Relaxed surfaces of Hf3TiN2 (Amm2)

Miller indices refer to the conventional cell with roughly a = 3.2 Å, b = 7.5 Å, c = 7.3 Å. A slab's termination, or an adsorbate's site, needn't be the most stable one. Unless it was free, the lattice is the bulk crystal's, which may come from another functional.

A (120) slab with OH added as an adsorbate (1 H, 24 Hf, 16 N, 1 O and 8 Ti atoms), relaxed in RPBE with the first 25 atoms held:
50
Lattice="7.3484 0 0 0 9.9941 0 0 0 24.8589" pbc="T T F"
N 5.721 1.071 6.709
N 5.906 7.004 7.323
N 2.246 2.048 7.351
Hf 5.787 4.861 7.368
Hf 2.12 9.813 7.387
Hf 0.006 2.131 7.469
Hf 3.676 7.119 7.507
Ti 4.353 2.048 7.642
Hf 2.28 4.281 7.721
Ti 0.641 7.089 7.706
Hf 5.922 9.236 7.665
N 5.804 3.103 8.709
N 2.123 8.112 8.736
Hf 5.843 6.92 9.748
Hf 2.169 1.893 9.757
Ti 4.398 4.14 9.928
Hf 0.015 4.182 9.906
N 2.271 4.174 9.926
Ti 0.707 9.145 9.934
Hf 3.698 9.181 9.905
N 5.94 9.214 9.911
Hf 5.907 1.43 10.221
Hf 2.229 6.418 10.156
N 2.118 0.227 11.191
N 5.792 5.22 11.168
Hf 2.25 4.015 12.131
Hf 5.915 9.026 12.219
Ti 0.718 1.324 12.414
N 5.937 1.274 12.434
N 2.267 6.236 12.424
Ti 4.379 6.318 12.42
Hf 3.679 1.251 12.459
Hf 0.021 6.235 12.49
Hf 5.808 3.549 12.588
Hf 2.157 8.512 12.593
N 2.113 2.354 13.641
N 5.788 7.327 13.612
Hf 5.983 1.183 14.627
Ti 0.662 3.45 14.677
Hf 2.275 6.189 14.651
Ti 4.293 8.367 14.677
Hf 3.634 3.279 14.934
Hf 0.018 8.294 14.882
Hf 2.063 0.591 14.975
N 5.884 3.407 14.988
Hf 5.713 5.572 14.996
N 2.221 8.42 15.006
N 2.027 4.387 15.666
O 5.83 7.411 16.234
H 5.754 7.568 17.187

A (120) slab with OH added as an adsorbate (1 H, 24 Hf, 16 N, 1 O and 8 Ti atoms), relaxed in RPBE with the first 25 atoms held:
50
Lattice="7.3484 0 0 0 9.9941 0 0 0 24.8589" pbc="T T F"
N 5.721 1.071 6.709
N 5.906 7.004 7.323
N 2.246 2.048 7.351
Hf 5.787 4.861 7.368
Hf 2.12 9.813 7.387
Hf 0.006 2.131 7.469
Hf 3.676 7.119 7.507
Ti 4.353 2.048 7.642
Hf 2.28 4.281 7.721
Ti 0.641 7.089 7.706
Hf 5.922 9.236 7.665
N 5.804 3.103 8.709
N 2.123 8.112 8.736
Hf 5.843 6.92 9.748
Hf 2.169 1.893 9.757
Ti 4.398 4.14 9.928
Hf 0.015 4.182 9.906
N 2.271 4.174 9.926
Ti 0.707 9.145 9.934
Hf 3.698 9.181 9.905
N 5.94 9.214 9.911
Hf 5.907 1.43 10.221
Hf 2.229 6.418 10.156
N 2.118 0.227 11.191
N 5.792 5.22 11.168
Hf 2.274 4.018 12.141
Hf 5.975 9.026 12.209
N 5.932 1.28 12.425
Ti 0.707 1.359 12.377
N 2.262 6.241 12.426
Ti 4.378 6.359 12.387
Hf 3.671 1.215 12.485
Hf 0.006 6.212 12.51
Hf 5.772 3.543 12.589
Hf 2.093 8.513 12.596
N 2.1 2.345 13.638
N 5.756 7.344 13.653
Ti 4.215 8.523 14.512
Hf 5.996 1.159 14.631
Ti 0.633 3.463 14.644
Hf 2.306 6.178 14.654
Hf 1.971 0.587 14.97
Hf 3.606 3.242 14.968
N 5.85 3.397 14.984
Hf 5.668 5.579 15.012
Hf 7.319 8.226 14.957
N 2.157 8.417 15.009
N 1.998 4.377 15.656
O 6.437 6.956 16.493
H 6.005 7.282 17.298

A (120) slab with OH added as an adsorbate (1 H, 24 Hf, 16 N, 1 O and 8 Ti atoms), relaxed in RPBE with the first 25 atoms held:
50
Lattice="7.3484 0 0 0 9.9941 0 0 0 24.8589" pbc="T T F"
N 5.721 1.071 6.709
N 5.906 7.004 7.323
N 2.246 2.048 7.351
Hf 5.787 4.861 7.368
Hf 2.12 9.813 7.387
Hf 0.006 2.131 7.469
Hf 3.676 7.119 7.507
Ti 4.353 2.048 7.642
Hf 2.28 4.281 7.721
Ti 0.641 7.089 7.706
Hf 5.922 9.236 7.665
N 5.804 3.103 8.709
N 2.123 8.112 8.736
Hf 5.843 6.92 9.748
Hf 2.169 1.893 9.757
Ti 4.398 4.14 9.928
Hf 0.015 4.182 9.906
N 2.271 4.174 9.926
Ti 0.707 9.145 9.934
Hf 3.698 9.181 9.905
N 5.94 9.214 9.911
Hf 5.907 1.43 10.221
Hf 2.229 6.418 10.156
N 2.118 0.227 11.191
N 5.792 5.22 11.168
Hf 2.271 4.021 12.135
Hf 5.917 9.029 12.207
N 5.928 1.282 12.444
N 2.269 6.236 12.435
Ti 4.379 6.322 12.396
Ti 0.715 1.335 12.454
Hf 3.673 1.251 12.456
Hf 0.023 6.233 12.467
Hf 5.81 3.557 12.599
Hf 2.131 8.523 12.607
N 5.795 7.315 13.612
N 2.139 2.354 13.657
Hf 6.009 1.176 14.645
Ti 0.672 3.488 14.636
Ti 4.286 8.362 14.606
Hf 2.266 6.19 14.679
Hf 7.317 8.272 14.855
Hf 2.056 0.586 15.037
Hf 3.648 3.26 14.955
N 5.9 3.392 15.006
Hf 5.718 5.615 14.963
N 2.243 8.42 14.99
N 2.052 4.368 15.67
O 0.129 0.2 16.142
H 7.296 0.096 17.094

A (001) slab with O added as an adsorbate (18 Hf, 12 N, 1 O and 6 Ti atoms), relaxed in RPBE with the first 20 atoms held:
37
Lattice="6.4616 0 0 0 7.6243 0 0 0 25.3113" pbc="T T F"
Hf 0 0 6.36
Hf 3.231 0 6.36
N 0 3.812 7.617
N 3.231 3.812 7.617
Hf 1.615 2.268 7.721
Hf 4.846 2.268 7.721
Hf 1.615 5.356 7.721
Hf 4.846 5.356 7.721
N 1.615 0 7.836
N 4.846 0 7.836
Ti 0 0 9.203
Ti 3.231 0 9.203
Hf 0 3.812 9.924
Hf 3.231 3.812 9.924
N 0 0 11.35
N 3.231 0 11.35
Hf 1.615 1.577 11.407
Hf 4.846 1.577 11.407
Hf 1.615 6.047 11.407
Hf 4.846 6.047 11.407
N 1.615 3.812 11.477
N 4.846 3.812 11.461
Ti 3.245 3.812 12.868
Ti 6.448 3.812 12.868
Hf 0.025 0 13.593
Hf 3.206 0 13.593
Hf 1.615 2.275 15.046
Hf 4.846 2.307 14.985
Hf 1.615 5.35 15.046
Hf 4.846 5.318 14.985
N 4.846 0 15.069
N 0.012 3.812 15.117
N 3.218 3.812 15.117
N 1.615 0 15.28
Ti 3.431 0 16.475
Ti 6.261 0 16.475
O 4.846 0 17.718

A (001) slab with O added as an adsorbate (18 Hf, 12 N, 1 O and 6 Ti atoms), relaxed in RPBE with the first 22 atoms held:
37
Lattice="6.4616 0 0 0 7.6243 0 0 0 25.3113" pbc="T T F"
Ti 0 0 6.417
Ti 3.231 0 6.417
N 1.615 0 7.642
N 4.846 0 7.642
Hf 1.615 2.285 7.731
Hf 4.846 2.285 7.731
N 0 3.812 7.664
N 3.231 3.812 7.664
Hf 1.615 5.34 7.731
Hf 4.846 5.34 7.731
Hf 0 0 9.227
Hf 3.231 0 9.227
Ti 0 3.812 9.924
Ti 3.231 3.812 9.924
N 1.615 3.812 11.308
N 4.846 3.812 11.308
Hf 1.615 1.577 11.405
Hf 4.846 1.577 11.405
Hf 1.615 6.047 11.405
Hf 4.846 6.047 11.405
N 0 0 11.461
N 3.231 0 11.461
Hf 0.005 3.811 12.875
Hf 3.226 3.811 12.875
Ti 0.002 0.002 13.61
Ti 3.229 0.002 13.61
N 1.615 0.002 14.988
N 4.846 0 14.988
Hf 1.615 2.288 15.008
Hf 1.615 5.341 15.008
Hf 4.846 2.252 15.087
Hf 4.846 5.373 15.087
N 3.241 3.815 15.17
N 6.451 3.815 15.17
Hf 0.09 0.001 16.552
Hf 3.141 0.001 16.552
O 1.615 0.002 17.847

A (120) slab with O added as an adsorbate (24 Hf, 16 N, 1 O and 8 Ti atoms), relaxed in RPBE with the first 25 atoms held:
49
Lattice="7.3484 0 0 0 9.9941 0 0 0 24.8589" pbc="T T F"
N 5.721 1.071 6.709
N 5.906 7.004 7.323
N 2.246 2.048 7.351
Hf 5.787 4.861 7.368
Hf 2.12 9.813 7.387
Hf 0.006 2.131 7.469
Hf 3.676 7.119 7.507
Ti 4.353 2.048 7.642
Hf 2.28 4.281 7.721
Ti 0.641 7.089 7.706
Hf 5.922 9.236 7.665
N 5.804 3.103 8.709
N 2.123 8.112 8.736
Hf 5.843 6.92 9.748
Hf 2.169 1.893 9.757
Ti 4.398 4.14 9.928
Hf 0.015 4.182 9.906
N 2.271 4.174 9.926
Ti 0.707 9.145 9.934
Hf 3.698 9.181 9.905
N 5.94 9.214 9.911
Hf 5.907 1.43 10.221
Hf 2.229 6.418 10.156
N 2.118 0.227 11.191
N 5.792 5.22 11.168
Hf 2.283 4.022 12.139
Hf 5.938 9.034 12.218
N 5.927 1.287 12.442
Ti 0.718 1.361 12.421
N 2.266 6.235 12.432
Ti 4.373 6.328 12.384
Hf 3.671 1.239 12.466
Hf 0.012 6.216 12.482
Hf 5.789 3.554 12.6
Hf 2.104 8.52 12.604
N 5.79 7.308 13.611
N 2.127 2.345 13.663
Ti 0.661 3.529 14.608
Ti 4.273 8.357 14.578
Hf 6.078 1.169 14.69
Hf 2.272 6.165 14.677
Hf 7.303 8.267 14.914
Hf 3.626 3.238 14.967
N 5.87 3.383 14.985
Hf 5.681 5.601 14.957
N 2.232 8.403 14.963
Hf 1.965 0.549 15.05
N 2.041 4.344 15.69
O 0.108 0.178 15.898

A (120) slab with O added as an adsorbate (24 Hf, 16 N, 1 O and 8 Ti atoms), relaxed in RPBE with the first 25 atoms held:
49
Lattice="7.3484 0 0 0 9.9941 0 0 0 24.8589" pbc="T T F"
N 5.721 1.071 6.709
N 5.906 7.004 7.323
N 2.246 2.048 7.351
Hf 5.787 4.861 7.368
Hf 2.12 9.813 7.387
Hf 0.006 2.131 7.469
Hf 3.676 7.119 7.507
Ti 4.353 2.048 7.642
Hf 2.28 4.281 7.721
Ti 0.641 7.089 7.706
Hf 5.922 9.236 7.665
N 5.804 3.103 8.709
N 2.123 8.112 8.736
Hf 5.843 6.92 9.748
Hf 2.169 1.893 9.757
Ti 4.398 4.14 9.928
Hf 0.015 4.182 9.906
N 2.271 4.174 9.926
Ti 0.707 9.145 9.934
Hf 3.698 9.181 9.905
N 5.94 9.214 9.911
Hf 5.907 1.43 10.221
Hf 2.229 6.418 10.156
N 2.118 0.227 11.191
N 5.792 5.22 11.168
Hf 2.225 4.015 12.147
Hf 5.896 9.033 12.196
Hf 3.699 1.286 12.389
N 5.955 1.277 12.446
N 2.269 6.226 12.445
Hf 0.03 6.272 12.439
Ti 4.381 6.286 12.43
Ti 0.722 1.288 12.454
Hf 5.85 3.553 12.606
Hf 2.185 8.517 12.601
N 5.822 7.333 13.61
N 2.161 2.328 13.683
Ti 4.336 8.28 14.633
Hf 5.786 1.175 14.7
Ti 0.681 3.374 14.711
Hf 2.235 6.199 14.693
Hf 0.026 8.369 14.812
Hf 3.702 3.354 14.951
N 5.958 3.443 14.969
Hf 5.841 5.64 14.977
N 2.242 8.447 15.028
Hf 2.31 0.602 15.051
N 2.007 4.375 15.662
O 3.96 1.48 15.931

A (120) slab with O added as an adsorbate (24 Hf, 16 N, 1 O and 8 Ti atoms), relaxed in RPBE with the first 25 atoms held:
49
Lattice="7.3484 0 0 0 9.9941 0 0 0 24.8589" pbc="T T F"
N 5.721 1.071 6.709
N 5.906 7.004 7.323
N 2.246 2.048 7.351
Hf 5.787 4.861 7.368
Hf 2.12 9.813 7.387
Hf 0.006 2.131 7.469
Hf 3.676 7.119 7.507
Ti 4.353 2.048 7.642
Hf 2.28 4.281 7.721
Ti 0.641 7.089 7.706
Hf 5.922 9.236 7.665
N 5.804 3.103 8.709
N 2.123 8.112 8.736
Hf 5.843 6.92 9.748
Hf 2.169 1.893 9.757
Ti 4.398 4.14 9.928
Hf 0.015 4.182 9.906
N 2.271 4.174 9.926
Ti 0.707 9.145 9.934
Hf 3.698 9.181 9.905
N 5.94 9.214 9.911
Hf 5.907 1.43 10.221
Hf 2.229 6.418 10.156
N 2.118 0.227 11.191
N 5.792 5.22 11.168
Hf 2.243 4.017 12.136
Hf 5.9 9.031 12.219
Ti 0.725 1.321 12.424
Hf 3.682 1.266 12.449
N 5.941 1.277 12.437
N 2.27 6.236 12.431
Ti 4.38 6.297 12.398
Hf 0.027 6.245 12.473
Hf 5.824 3.55 12.594
Hf 2.171 8.52 12.614
N 5.785 7.318 13.535
N 2.12 2.35 13.653
Hf 5.976 1.189 14.625
Hf 2.277 6.183 14.649
Ti 0.668 3.435 14.701
Ti 4.364 8.283 14.786
Hf 3.654 3.302 14.916
Hf 7.33 8.273 14.925
Hf 2.088 0.576 14.982
N 5.9 3.404 14.994
Hf 5.727 5.643 15.007
N 2.246 8.421 15.002
N 2.031 4.386 15.673
O 5.787 7.45 16.085

A (120) slab (30 Hf, 20 N and 10 Ti atoms), relaxed in r2SCAN with the first 18 atoms held:
60
Lattice="6.1347 0 0 -2.4784 11.712 0 0 0 27.1911" pbc="T T F"
Hf 0.275 2.022 11.368
Hf 2.103 7.878 11.368
N 3.242 4.323 12.376
N -1.064 10.179 12.376
Hf 4.495 0.614 13.385
Hf 0.189 6.47 13.385
Ti 1.438 0.181 13.596
N 0.185 1.885 13.596
Hf 5.003 3.676 13.596
Ti 3.267 6.037 13.596
N 2.013 7.741 13.596
Hf 0.696 9.532 13.596
Hf 1.942 3.248 13.806
Hf 3.77 9.104 13.806
N 4.91 5.549 14.815
N 0.603 11.405 14.815
Hf 0.028 1.84 15.823
Hf 1.856 7.696 15.823
N 1.719 7.838 7.962
Hf 2.942 4.046 8.6
N 4.725 5.276 8.567
Hf -1.334 9.961 8.58
N 0.477 11.147 8.609
Hf 3.508 7.12 8.681
Hf 1.697 1.254 8.756
Ti -0.114 3.648 8.91
Hf 0.369 6.58 8.872
Ti 1.733 9.51 8.856
Hf 4.73 0.755 8.955
N 1.574 3.086 9.945
N 3.4 8.94 9.917
Hf 4.625 5.256 10.946
Hf 0.303 11.136 10.969
N 4.661 0.669 11.146
Hf 3.328 2.454 11.136
Ti 1.572 4.817 11.133
N 0.362 6.545 11.096
Hf -0.965 8.317 11.11
Ti 3.391 10.66 11.152
Ti 3.129 1.456 16.029
N 1.828 3.116 16.037
Hf 0.521 4.911 16.067
Ti -1.194 7.298 16.051
N 3.656 8.956 16.103
Hf 2.344 10.757 16.091
Hf 3.593 4.518 16.228
Hf -0.719 10.401 16.241
N 4.759 0.923 17.242
N 0.448 6.788 17.281
Ti 4.701 2.708 18.249
Hf 1.771 3.034 18.227
Ti 0.444 8.567 18.338
Hf 3.612 8.959 18.325
Hf 0.334 0.286 18.456
Hf 2.117 6.099 18.519
N 3.518 4.39 18.61
Hf -0.942 5.745 18.595
N -0.757 10.279 18.603
Hf 0.909 11.68 18.595
N 2.024 8.022 19.244

A (031) slab (30 Hf, 20 N and 10 Ti atoms), relaxed in r2SCAN with the first 22 atoms held:
60
Lattice="6.396 0 0 0 11.5363 0 0 0 26.8713" pbc="T T F"
Hf 1.599 3.125 11.329
Hf 4.797 3.125 11.329
Hf 0 9.329 11.522
Hf 3.198 9.329 11.522
N 0 7.228 12.249
N 3.198 7.228 12.249
Ti 0 5.229 12.939
Ti 3.198 5.229 12.939
Hf 1.599 11.439 13.131
Hf 4.797 11.439 13.131
N 1.599 3.938 13.386
N 4.797 3.938 13.386
Hf 1.599 7.791 13.703
Hf 4.797 7.791 13.703
Hf 0 2.459 13.897
Hf 3.198 2.459 13.897
N 0 0.358 14.623
N 3.198 0.358 14.623
Ti 0 9.895 15.314
Ti 3.198 9.895 15.314
Hf 1.599 4.569 15.505
Hf 4.797 4.569 15.505
N 0 9.417 8.029
Hf 1.609 2.024 8.531
Hf 4.787 2.024 8.531
N 1.619 6.313 8.547
N 4.777 6.313 8.547
Ti 0 7.592 8.497
Ti 3.198 7.593 8.552
Hf 1.6 10.365 8.872
Hf 4.796 10.365 8.872
Hf 0 4.718 9.015
Hf 3.198 4.715 9.007
N 0 2.592 9.847
N 3.198 2.586 9.862
Ti 0 0.619 10.675
Ti 3.198 0.613 10.702
Hf 1.597 6.672 10.814
Hf 4.799 6.672 10.814
N 1.598 10.779 11.019
N 4.798 10.779 11.019
N 1.597 8.626 15.778
N 4.799 8.626 15.778
Hf 1.602 0.96 16.061
Hf 4.794 0.96 16.061
Hf 0 7.121 16.203
Hf 3.198 7.114 16.217
N 0 5.03 17.008
N 3.198 5.016 17.012
Ti 0 2.984 17.712
Ti 3.198 2.973 17.709
Hf 1.614 9.006 17.984
Hf 4.782 9.006 17.984
N 1.575 1.633 18.277
N 4.821 1.633 18.277
Hf 1.598 5.572 18.336
Hf 4.798 5.572 18.336
Hf 0 0.218 18.49
Hf 3.198 0.213 18.558
N 3.198 9.78 18.987
